Relaxed structures: Fm-3m LiH(100) on P4mm PbTiO3(100)

2 cells of LiH(100) on 1 of PbTiO3(100), with [010] along [010]; the film is strained by +3.6% and −2.4% in the plane and +0.0% along its normal. The learned potential PET-MAD placed the film on the substrate, for up to three pairs of terminations. DFT then relaxed up to 6 Å on each side of the interface, with the rest of the substrate held and the rest of the film rigid, and the same atoms of each slab alone.

The interface (18 H, 18 Li, 15 O, 5 Pb and 5 Ti atoms), relaxed in r2SCAN+rVV10:
61
Lattice="3.8953 0 0 0 4.1329 0 0 0 50.4" pbc="T T F"
O 1.945 2.581 7.482
Pb 0.01 3.959 7.494
O 1.941 0.439 9.343
Ti 1.952 2.214 9.33
O 3.893 2.579 9.362
O 1.944 2.558 11.334
Pb 0.008 4.118 11.358
O 1.948 0.443 13.268
Ti 1.948 2.231 13.268
O 0 2.542 13.268
Pb 0 0.016 15.215
O 1.948 2.542 15.215
O 1.948 0.443 17.163
Ti 1.948 2.231 17.163
O 0 2.542 17.163
Pb 0 0.016 19.111
O 1.948 2.542 19.111
Ti 1.947 2.225 21.034
O 1.948 0.456 21.05
O 0.001 2.546 21.053
O 1.948 2.542 22.997
Pb 0.002 0.026 23.094
Ti 1.951 2.202 24.858
O 1.949 0.436 24.955
O 0.001 2.473 24.977
H 1.949 2.426 26.81
Li 1.951 0.306 26.969
Li 0.002 2.452 26.98
H 0.002 0.356 27.204
Li 0.002 0.352 29.026
H 0.003 2.417 29.038
H 1.951 0.344 29.067
Li 1.95 2.408 29.118
Li 1.951 0.345 31.049
H 0.003 0.348 31.06
Li 0.002 2.414 31.056
H 1.951 2.413 31.051
Li 0.003 0.347 33.04
H 1.951 0.347 33.04
H 0.003 2.414 33.04
Li 1.951 2.414 33.04
H 0.003 0.347 35.035
Li 1.951 0.347 35.035
Li 0.003 2.414 35.035
H 1.951 2.414 35.035
Li 0.003 0.347 37.029
H 1.951 0.347 37.029
H 0.003 2.414 37.029
Li 1.951 2.414 37.029
H 0.003 0.347 39.024
Li 1.951 0.347 39.024
Li 0.003 2.414 39.024
H 1.951 2.414 39.024
Li 0.003 0.35 41.002
H 1.953 0.349 40.998
H 0.005 2.415 40.998
Li 1.951 2.416 41.002
Li 1.954 0.348 42.919
Li 0.007 2.414 42.919
H 0.007 0.348 42.983
H 1.954 2.414 42.983

The strained slab of Fm-3m LiH(100) alone (18 H and 18 Li atoms), relaxed in r2SCAN+rVV10:
36
Lattice="3.8953 0 0 0 4.1329 0 0 0 30.24" pbc="T T F"
H 0.008 0.349 7.157
Li 1.956 0.349 7.207
Li 0.008 2.416 7.207
H 1.956 2.415 7.157
Li 0.007 0.348 9.145
Li 1.955 2.415 9.145
H 1.955 0.349 9.15
H 0.007 2.415 9.15
H 0.006 0.349 11.131
Li 1.954 0.348 11.13
Li 0.006 2.414 11.13
H 1.954 2.415 11.131
Li 0.005 0.348 13.109
H 1.953 0.348 13.109
H 0.005 2.414 13.109
Li 1.953 2.414 13.109
H 0.005 0.348 15.103
Li 1.953 0.348 15.103
Li 0.005 2.414 15.103
H 1.953 2.414 15.103
Li 0.005 0.348 17.098
H 1.953 0.348 17.098
H 0.005 2.414 17.098
Li 1.953 2.414 17.098
H 0.005 0.348 19.092
Li 1.953 0.348 19.092
Li 0.005 2.414 19.092
H 1.953 2.414 19.092
H 1.955 0.349 21.067
Li 0.005 0.35 21.071
H 0.007 2.416 21.067
Li 1.953 2.417 21.071
Li 1.956 0.348 22.988
Li 0.009 2.415 22.988
H 0.009 0.348 23.052
H 1.956 2.415 23.052

The interface (18 H, 18 Li, 15 O, 5 Pb and 5 Ti atoms), relaxed in r2SCAN+rVV10:
61
Lattice="3.8953 0 0 0 4.1329 0 0 0 50.4" pbc="T T F"
O 0.003 2.51 7.255
O 1.948 0.468 7.365
Ti 1.946 2.236 7.444
Pb 0 0.076 9.108
O 1.948 2.512 9.253
O 1.946 0.462 11.219
Ti 1.941 2.227 11.239
O 0.001 2.549 11.216
Pb 0 0.016 13.152
O 1.948 2.542 13.152
O 1.948 0.443 15.1
Ti 1.948 2.231 15.1
O 0 2.542 15.1
Pb 0 0.016 17.048
O 1.948 2.542 17.048
O 1.948 0.443 18.995
Ti 1.948 2.231 18.995
O 0 2.542 18.995
O 1.947 2.548 20.931
Pb 0.003 4.129 20.912
O 1.946 0.436 22.907
Ti 1.95 2.213 22.919
O 0 2.56 22.892
O 1.948 2.576 24.792
Pb 0.004 3.989 24.755
Li 1.949 2.483 26.787
H 0.001 2.662 27.124
H 1.948 0.534 27.209
Li 0.001 0.549 27.479
H 0.001 0.538 29.287
Li 1.948 0.522 29.272
Li 0.001 2.606 29.263
H 1.949 2.595 29.281
Li 1.948 2.595 31.247
Li 0.001 0.532 31.274
H 1.949 0.529 31.257
H 0.001 2.598 31.258
H 0.001 0.528 33.245
Li 1.949 0.528 33.245
Li 0.001 2.595 33.245
H 1.949 2.595 33.245
Li 0.001 0.528 35.24
H 1.949 0.528 35.24
H 0.001 2.595 35.24
Li 1.949 2.595 35.24
H 0.001 0.528 37.234
Li 1.949 0.528 37.234
Li 0.001 2.595 37.234
H 1.949 2.595 37.234
Li 0.001 0.528 39.229
H 1.949 0.528 39.229
H 0.001 2.595 39.229
Li 1.949 2.595 39.229
H 0.003 0.529 41.204
Li 1.948 0.531 41.207
Li 0.001 2.597 41.207
H 1.951 2.596 41.204
Li 0.004 0.528 43.124
Li 1.952 2.595 43.124
H 1.952 0.529 43.188
H 0.004 2.595 43.188
